Relaxed surfaces of ZrGa2 (Imma)

Miller indices refer to the conventional cell with roughly a = 4.0 Å, b = 6.6 Å, c = 7.9 Å. A slab's termination, or an adsorbate's site, needn't be the most stable one. Unless it was free, the lattice is the bulk crystal's, which may come from another functional.

A (011) slab (8 Ga and 4 Zr atoms), relaxed in r2SCAN:
12
Lattice="4.0006 0 0 2.0003 5.1531 0 0 0 24.0887" pbc="T T F"
Ga 4.001 2.066 7.622
Ga 2 3.394 8.226
Zr 2 0.345 8.604
Zr 4.001 2.484 10.471
Ga 2 4.663 10.488
Ga 2 0.678 11.485
Ga 2 3.005 12.603
Zr 4.001 1.199 13.617
Ga 4.001 4.173 13.6
Zr 2 3.338 15.484
Ga 2 0.289 15.862
Ga 4.001 1.617 16.467

A (011) slab with H added as an adsorbate (24 Ga, 1 H and 12 Zr atoms), relaxed in r2SCAN with the first 18 atoms held:
37
Lattice="6.0009 5.1531 0 -6.0009 5.1531 0 0 0 24.0887" pbc="T T F"
Ga 0 2.066 6.372
Ga -2 7.219 6.372
Ga 2 7.219 6.372
Ga -2 3.394 6.976
Ga 2 3.394 6.976
Ga 0 8.547 6.976
Zr -4.001 5.498 7.354
Zr 0 5.498 7.354
Zr 4.001 5.498 7.354
Zr 0 2.484 9.221
Ga -2 4.663 9.238
Ga 2 4.663 9.238
Zr -2 7.637 9.221
Zr 2 7.637 9.221
Ga 0 9.816 9.238
Ga -4.001 5.831 10.235
Ga 0 5.831 10.235
Ga 4.001 5.831 10.235
Ga -1.982 2.99 11.352
Ga 2 2.998 11.372
Ga -0.018 8.143 11.352
Ga -4.001 4.17 12.268
Zr -0.01 1.179 12.382
Ga -0.01 4.16 12.381
Ga 4.01 4.16 12.381
Zr -1.99 6.333 12.382
Zr 2 6.362 12.357
Zr -2.11 3.312 14.235
Zr 0.11 8.465 14.235
Zr 2 3.385 14.272
Ga -4.001 5.672 14.421
Ga -0.088 5.44 14.631
Ga 4.089 5.44 14.631
H -4.001 4.07 15.164
Ga 2 6.543 15.205
Ga -0.029 1.766 15.27
Ga -1.972 6.919 15.27

A (011) slab with H added as an adsorbate (24 Ga, 1 H and 12 Zr atoms), relaxed in r2SCAN with the first 18 atoms held:
37
Lattice="6.0009 5.1531 0 -6.0009 5.1531 0 0 0 24.0887" pbc="T T F"
Ga 0 2.066 6.372
Ga -2 7.219 6.372
Ga 2 7.219 6.372
Ga -2 3.394 6.976
Ga 2 3.394 6.976
Ga 0 8.547 6.976
Zr -4.001 5.498 7.354
Zr 0 5.498 7.354
Zr 4.001 5.498 7.354
Zr 0 2.484 9.221
Ga -2 4.663 9.238
Ga 2 4.663 9.238
Zr -2 7.637 9.221
Zr 2 7.637 9.221
Ga 0 9.816 9.238
Ga -4.001 5.831 10.235
Ga 0 5.831 10.235
Ga 4.001 5.831 10.235
Ga -2 3.013 11.338
Ga 2.013 2.991 11.355
Ga -0.013 8.144 11.355
Ga -4.001 4.179 12.329
Ga 0 4.178 12.329
Zr -0.02 1.206 12.352
Ga 4.001 4.191 12.35
Zr 2.02 6.359 12.352
Zr -2 6.389 12.524
Zr -2 3.317 14.214
Zr 1.976 3.345 14.213
Zr 0.024 8.498 14.213
Ga -4.04 5.416 14.582
Ga 0.039 5.416 14.582
Ga 4.001 5.428 14.615
Ga 0.01 1.594 15.227
Ga 1.991 6.746 15.227
Ga -2 6.64 15.349
H -2 6.558 16.895

A (011) slab with H added as an adsorbate (24 Ga, 1 H and 12 Zr atoms), relaxed in r2SCAN with the first 18 atoms held:
37
Lattice="6.0009 5.1531 0 -6.0009 5.1531 0 0 0 24.0887" pbc="T T F"
Ga 0 2.066 6.372
Ga -2 7.219 6.372
Ga 2 7.219 6.372
Ga -2 3.394 6.976
Ga 2 3.394 6.976
Ga 0 8.547 6.976
Zr -4.001 5.498 7.354
Zr 0 5.498 7.354
Zr 4.001 5.498 7.354
Zr 0 2.484 9.221
Ga -2 4.663 9.238
Ga 2 4.663 9.238
Zr -2 7.637 9.221
Zr 2 7.637 9.221
Ga 0 9.816 9.238
Ga -4.001 5.831 10.235
Ga 0 5.831 10.235
Ga 4.001 5.831 10.235
Ga -2.012 3.002 11.363
Ga 2.012 3.002 11.363
Ga 0 8.161 11.364
Zr 0 1.202 12.323
Ga 0 4.171 12.329
Ga -3.993 4.172 12.384
Ga 3.993 4.172 12.384
Zr -1.997 6.349 12.369
Zr 1.997 6.349 12.369
Zr -1.898 3.292 14.258
Zr 1.898 3.292 14.258
Zr 0 8.517 14.252
Ga 0 5.572 14.501
Ga -3.883 5.415 14.646
Ga 3.883 5.415 14.646
Ga 0 1.29 15.136
Ga -1.994 6.865 15.261
Ga 1.994 6.865 15.261
H 0 3.026 15.466

A (011) slab with N added as an adsorbate (24 Ga, 1 N and 12 Zr atoms), relaxed in r2SCAN with the first 18 atoms held:
37
Lattice="6.0009 5.1531 0 -6.0009 5.1531 0 0 0 24.0887" pbc="T T F"
Ga 0 2.066 6.372
Ga -2 7.219 6.372
Ga 2 7.219 6.372
Ga -2 3.394 6.976
Ga 2 3.394 6.976
Ga 0 8.547 6.976
Zr -4.001 5.498 7.354
Zr 0 5.498 7.354
Zr 4.001 5.498 7.354
Zr 0 2.484 9.221
Ga -2 4.663 9.238
Ga 2 4.663 9.238
Zr -2 7.637 9.221
Zr 2 7.637 9.221
Ga 0 9.816 9.238
Ga -4.001 5.831 10.235
Ga 0 5.831 10.235
Ga 4.001 5.831 10.235
Ga -2 3.012 11.356
Ga 2.018 2.961 11.382
Ga -0.019 8.114 11.383
Ga 4 4.282 12.197
Ga -4.024 4.134 12.345
Ga 0.024 4.136 12.34
Zr 0.018 1.186 12.362
Zr 1.984 6.341 12.362
Zr -2.004 6.317 12.558
Zr 2.182 3.315 14.251
Zr -1.993 3.352 14.254
Zr -0.195 8.458 14.25
N -2.011 7.467 14.369
Ga 4.004 5.601 14.529
Ga -4.164 5.311 14.617
Ga 0.161 5.331 14.603
Ga 0.046 1.681 15.302
Ga 1.962 6.834 15.303
Ga -1.999 5.967 15.739

A (011) slab with N added as an adsorbate (24 Ga, 1 N and 12 Zr atoms), relaxed in r2SCAN with the first 18 atoms held:
37
Lattice="6.0009 5.1531 0 -6.0009 5.1531 0 0 0 24.0887" pbc="T T F"
Ga 0 2.066 6.372
Ga -2 7.219 6.372
Ga 2 7.219 6.372
Ga -2 3.394 6.976
Ga 2 3.394 6.976
Ga 0 8.547 6.976
Zr -4.001 5.498 7.354
Zr 0 5.498 7.354
Zr 4.001 5.498 7.354
Zr 0 2.484 9.221
Ga -2 4.663 9.238
Ga 2 4.663 9.238
Zr -2 7.637 9.221
Zr 2 7.637 9.221
Ga 0 9.816 9.238
Ga -4.001 5.831 10.235
Ga 0 5.831 10.235
Ga 4.001 5.831 10.235
Ga -1.979 2.976 11.363
Ga 2 3.007 11.37
Ga -0.021 8.13 11.363
Ga -4.001 4.177 12.195
Zr 0.015 1.15 12.377
Ga -0.026 4.138 12.395
Ga 4.026 4.138 12.395
Zr -2.015 6.303 12.377
Zr 2 6.339 12.369
Zr -2.326 3.389 14.346
Zr 2 3.416 14.273
Zr 0.326 8.542 14.346
Ga -4.001 5.793 14.499
Ga -0.138 5.528 14.563
Ga 4.138 5.528 14.563
Ga -0.065 1.957 15.272
N -4.001 4.001 15.335
Ga 2 6.252 15.317
Ga -1.935 7.11 15.272

A (011) slab (24 Ga and 12 Zr atoms), relaxed in r2SCAN with the first 18 atoms held:
36
Lattice="6.0009 5.1531 0 -6.0009 5.1531 0 0 0 24.0887" pbc="T T F"
Ga 0 2.066 6.372
Ga -2 7.219 6.372
Ga 2 7.219 6.372
Ga -2 3.394 6.976
Ga 2 3.394 6.976
Ga 0 8.547 6.976
Zr -4.001 5.498 7.354
Zr 0 5.498 7.354
Zr 4.001 5.498 7.354
Zr 0 2.484 9.221
Ga -2 4.663 9.238
Ga 2 4.663 9.238
Zr -2 7.637 9.221
Zr 2 7.637 9.221
Ga 0 9.816 9.238
Ga -4.001 5.831 10.235
Ga 0 5.831 10.235
Ga 4.001 5.831 10.235
Ga -2 2.991 11.361
Ga 1.999 2.995 11.358
Ga 0.001 8.148 11.357
Zr 0.002 1.183 12.37
Ga -4 4.157 12.362
Ga -0.001 4.157 12.362
Ga 4.001 4.161 12.351
Zr -2 6.335 12.367
Zr 1.998 6.337 12.37
Zr -2 3.318 14.242
Zr 2.007 3.319 14.241
Zr -0.006 8.47 14.24
Ga -4.002 5.425 14.626
Ga 0.001 5.424 14.626
Ga 4.002 5.425 14.618
Ga 0 1.597 15.222
Ga -2 6.737 15.221
Ga 2.001 6.749 15.222

A (103) slab with N added as an adsorbate (16 Ga, 1 N and 8 Zr atoms), relaxed in r2SCAN with the first 12 atoms held:
25
Lattice="6.6046 0 0 -3.3023 7.1875 0 0 0 22.5613" pbc="T T F"
Ga 0.293 0.453 6.553
Ga 3.009 0.453 6.553
Zr 1.651 2.983 6.579
Ga -0.341 5.033 6.61
Ga 3.643 5.033 6.61
Zr 4.953 2.541 7.248
Zr 1.651 6.436 8.346
Ga 0.284 3.865 8.862
Ga 3.018 3.865 8.862
Ga 0.324 1.334 9.002
Ga 2.978 1.334 9.002
Zr -1.651 5.912 9.302
Zr 4.949 2.61 10.74
Ga 0.334 7.159 11.042
Ga 6.288 0.013 11.111
Ga 0.311 4.634 11.176
Ga 3.031 4.677 11.193
Zr 1.677 2.056 11.658
Zr -1.538 5.893 12.973
Ga 3.72 0.98 13.385
Ga -0.476 3.234 13.427
Ga 3.502 3.468 13.438
Zr 1.563 5.52 13.574
Ga -0.16 0.785 13.653
N -0.195 4.986 14.279

A (112) slab with N added as an adsorbate (32 Ga, 1 N and 16 Zr atoms), relaxed in r2SCAN with the first 24 atoms held:
49
Lattice="3.0298 7.3066 0 -8.0257 7.3066 0 0 0 24.0999" pbc="T T F"
Ga -2.247 4.024 6.241
Ga -4.745 11.331 6.241
Ga -6.08 5.934 6.435
Ga -0.552 5.934 6.435
Zr -5.929 8.754 6.801
Zr -0.401 8.754 6.801
Ga -0.679 2.092 6.925
Ga -3.177 9.398 6.925
Zr -3.266 6.622 7.326
Zr 2.261 6.622 7.326
Ga 0.97 4.012 7.369
Ga -1.528 11.319 7.369
Ga -6.322 6.808 8.861
Ga -0.794 6.808 8.861
Ga -4.458 8.558 9.116
Ga 1.07 8.558 9.116
Zr -2.054 4.104 9.206
Zr -4.552 11.411 9.206
Zr 0.755 2.052 9.77
Ga -4.788 4.904 9.8
Ga 0.74 4.904 9.8
Zr -1.743 9.359 9.77
Ga -2.984 6.643 10.197
Ga 2.544 6.643 10.197
Ga -4.885 9.469 11.395
Ga 0.595 9.455 11.43
Ga -0.602 3.87 11.755
Zr -6.146 6.742 11.811
Zr -0.625 6.742 11.815
Ga -3.104 11.204 11.772
Zr -3.37 4.715 12.38
Zr -5.838 12.022 12.389
Ga -3.438 7.543 12.481
Ga 2.102 7.582 12.499
Ga -7.053 9.308 12.711
Ga -1.585 9.297 12.782
Ga -0.946 4.825 14.091
Ga -3.34 12.113 14.168
Zr -4.58 9.499 14.255
Zr -2.068 2.143 14.506
Ga 0.787 6.567 14.512
Ga -4.735 6.718 14.648
Zr -1.97 7.348 14.83
Zr -7.576 7.49 14.939
Ga 0.828 3.117 15.09
Ga -1.847 10.18 15.197
Ga -3.191 4.803 15.396
Ga -5.5 12.182 15.579
N -0.471 1.789 15.71
